Relaxed crystal structures

ZnC2O4 (P21/c), relaxed in r2SCAN+D4:
{"group": "P2_1/n", "cell": {"a": 5.772, "b": 5.045, "c": 5.328, "beta": 113.54}, "sites": [["Zn", "2a", 0, 0, 0], ["C", "4e", 0.0883, 0.1214, 0.5446], ["O", "4e", 0.1762, 0.2076, 0.3785], ["O", "4e", 0.1311, 0.2168, 0.7756]]}

AgCO2 (C2/m), relaxed in r2SCAN+D4:
{"group": "C2/m", "cell": {"a": 8.786, "b": 7.002, "c": 3.147, "beta": 102.16}, "sites": [["Ag", "4i", 0.1458, 0, 0.3098], ["C", "4g", 0, 0.3892, 0], ["O", "8j", 0.1193, 0.3108, 0.217]]}

CdC2O4 (P21/c), relaxed in r2SCAN+D4:
{"group": "P2_1/n", "cell": {"a": 5.794, "b": 5.246, "c": 5.851, "beta": 114.46}, "sites": [["Cd", "2a", 0, 0, 0], ["C", "4e", 0.0816, 0.1231, 0.5375], ["O", "4e", 0.1781, 0.1963, 0.3904], ["O", "4e", 0.1075, 0.2341, 0.735]]}

TaCO4 (Cmmm), relaxed in r2SCAN+D4:
{"group": "Cmmm", "cell": {"a": 5.943, "b": 16.112, "c": 3.803}, "sites": [["Ta", "4i", 0, 0.1774, 0], ["C", "4g", 0.129, 0, 0], ["O", "8p", 0.2211, 0.0698, 0], ["O", "4e", 0.25, 0.25, 0], ["O", "4j", 0, 0.1606, 0.5]]}

NbCO4 (Cmmm), relaxed in r2SCAN+D4:
{"group": "Cmmm", "cell": {"a": 5.969, "b": 16.139, "c": 3.794}, "sites": [["Nb", "4i", 0, 0.1779, 0], ["C", "4g", 0.1287, 0, 0], ["O", "8p", 0.2202, 0.0697, 0], ["O", "4e", 0.25, 0.25, 0], ["O", "4j", 0, 0.1605, 0.5]]}

NbCO4 (Cmm2), relaxed in r2SCAN+D4:
{"group": "Cmm2", "cell": {"a": 5.968, "b": 16.111, "c": 3.824}, "sites": [["Nb", "4e", 0, 0.178, 0.035], ["C", "4d", 0.1286, 0, 0.0062], ["O", "8f", 0.2201, 0.0698, 0.0074], ["O", "4c", 0.25, 0.25, 0.0083], ["O", "4e", 0, 0.1614, 0.5106]]}

NbCO4 (Cmm2), relaxed in PBE:
{"group": "Cmm2", "cell": {"a": 6.06, "b": 16.164, "c": 3.901}, "sites": [["Nb", "4e", 0, 0.1789, 0.043], ["C", "4d", 0.1268, 0, 0.0021], ["O", "8f", 0.2178, 0.0701, 0.0037], ["O", "4c", 0.25, 0.25, 0.0055], ["O", "4e", 0, 0.1647, 0.5058]]}

TiO(C2O4) (Imm2), relaxed in r2SCAN+D4:
{"group": "Imm2", "cell": {"a": 5.394, "b": 10.145, "c": 3.757}, "sites": [["Ti", "2a", 0, 0, 0.05], ["O", "2a", 0, 0, 0.5022], ["C", "4d", 0.5, 0.0757, 0.0006], ["O", "8e", 0.2911, 0.1293, 0.0028]]}

Ti2O3(C2O4) (C2/m), relaxed in r2SCAN+D4:
{"group": "C2/m", "cell": {"a": 9.728, "b": 3.777, "c": 8.461, "beta": 124.65}, "sites": [["Ti", "4i", 0.1071, 0, 0.3843], ["C", "4i", 0.0893, 0, 0.0266], ["O", "4i", 0.899, 0, 0.1152], ["O", "4i", 0.2026, 0, 0.1997], ["O", "4i", 0.3444, 0, 0.5983], ["O", "2c", 0, 0, 0.5]]}

VCO4 (Cmm2), relaxed in r2SCAN+D4:
{"group": "Cmm2", "cell": {"a": 5.539, "b": 15.081, "c": 3.853}, "sites": [["V", "4e", 0, 0.18, 0.075], ["C", "4d", 0.1366, 0, -0.0039], ["O", "8f", 0.2334, 0.0748, -0.0021], ["O", "4c", 0.25, 0.25, -0.0037], ["O", "4e", 0, 0.1694, 0.4875]]}

VCO4 (C2/m), relaxed in r2SCAN+D4:
{"group": "C2/m", "cell": {"a": 14.821, "b": 5.503, "c": 3.906, "beta": 97.71}, "sites": [["V", "4i", 0.1774, 0, -0.1129], ["C", "4g", 0, 0.1373, 0], ["O", "8j", 0.0714, 0.2345, -0.0704], ["O", "4e", 0.25, 0.25, 0], ["O", "4i", 0.1657, 0, 0.4747]]}

Ta2O3(C2O4)2 (Cmmm), relaxed in r2SCAN+D4:
{"group": "Cmmm", "cell": {"a": 10.825, "b": 11.917, "c": 3.792}, "sites": [["Ta", "4i", 0, 0.1592, 0], ["C", "8p", 0.2741, 0.1912, 0], ["O", "8p", 0.1926, 0.1158, 0], ["O", "8p", 0.1118, 0.3189, 0], ["O", "2a", 0, 0, 0], ["O", "4j", 0, 0.1809, 0.5]]}

Ti2O3(C2O4) (P-1), relaxed in r2SCAN+D4:
{"group": "P-1", "cell": {"a": 4.859, "b": 3.743, "c": 7.36, "alpha": 82.07, "beta": 72.6, "gamma": 71.58}, "sites": [["Ti", "2i", 0.6107, 0.1683, 0.6286], ["C", "2i", -0.023, 0.1133, 0.9062], ["O", "2i", 0.7398, 1.1216, 0.8677], ["O", "2i", 0.1673, 0.2733, 0.8119], ["O", "2i", 0.4636, 0.2979, 0.3961], ["O", "1b", 0, 0, 0.5]]}

Ti2O3(C2O4) (C2/m), relaxed in r2SCAN+D4:
{"group": "C2/m", "cell": {"a": 10.062, "b": 5.599, "c": 7.231, "beta": 106.87}, "sites": [["Ti", "4i", 0.1406, 0, 0.3948], ["C", "4g", 0, 0.1353, 0], ["O", "8j", 0.0629, 0.2312, 0.1573], ["O", "4f", 0.25, 0.25, 0.5], ["O", "2c", 0, 0, 0.5]]}
